Sr6As2PAt3 (C2/m)

Sr6As2PAt3 was built from Sr2PAt (R-3m; itself a constructed crystal) by replacing 66.7% of the P by As in an ordered pattern.

Method
VASP relaxed the cell in r2SCAN, with PBE PAW potentials (P, As, Sr_sv, At), a 450 eV cutoff, Gaussian smearing of 0.02 eV. A copy was also relaxed with the hybrid HSE06 (VASP) and PBEsol (VASP).

Computing times, on virtual CPUs of a shared Intel Xeon server
Method | k-points | One run
r2SCAN (VASP) | 4×4×3 | 5.4 min on 2 CPUs
PBEsol (VASP) | 4×4×3 | 5.4 min on 1 CPU
DD-PBE0 (VASP) | 2×2×2 | 1.7 min on 12 CPUs
HSE06 (VASP) | 2×2×2 | 2.1 min on 16 CPUs
One run is the wall time to compute the 12-atom cell from scratch, at fixed geometry with those k-points, plus any analysis of its bands, orbitals and charges, which differs between methods. One run of DD-PBE0 (VASP) leaves out the run for its permittivity. Semilocal runs correct the energies, forces and stresses of HSE06 (VASP) for a coarse k-mesh, and a single run's time leaves them out.

The formation energy's elemental references include orthorhombic P. Spin-orbit coupling splits the 6p bands of At by 2 eV or more, so the gaps, masses and densities of states of a method without it are rough. The HSE06 k-mesh is coarse, which can put its gap about 0.05 eV off.

Structure
The crystal is monoclinic (C2/m). Its primitive cell in extended XYZ format, in Å:
12
Lattice="6.9244 -3.9978 0 6.9244 3.9979 0 -2.3081 1.3326 8.0249" pbc="T T T"
As 6.924 3.998 0
As 4.616 0 0
P 9.233 0 0
Sr 6.924 3.961 6.489
Sr 4.648 0.019 6.489
Sr 9.2 0.019 6.487
Sr 6.957 1.314 1.538
Sr 11.509 1.314 1.536
Sr 2.308 1.37 1.536
At 2.312 -1.326 4.012
At 6.921 -1.339 4.012
At 4.616 2.665 4.012

Properties
Property | r2SCAN | HSE06 | PBEsol
Band gap (eV) | 1.95 | 2.20 | 1.46
Formation energy (eV/atom) | −1.703 | −1.652 | −1.427
Volume per atom (Å³) | 37.03 | 36.96 | 35.50
Bulk modulus (GPa) | 29 | n/a | 29
Harmonic-mean electron mass (m_e) | n/a | 0.188 | n/a
Harmonic-mean hole mass (m_e) | 0.66 | 0.61 | 0.49

In r2SCAN the conduction edge is mainly Sr d.

Stability
At 0 K, PBEsol finds no imaginary vibration at the zone centre.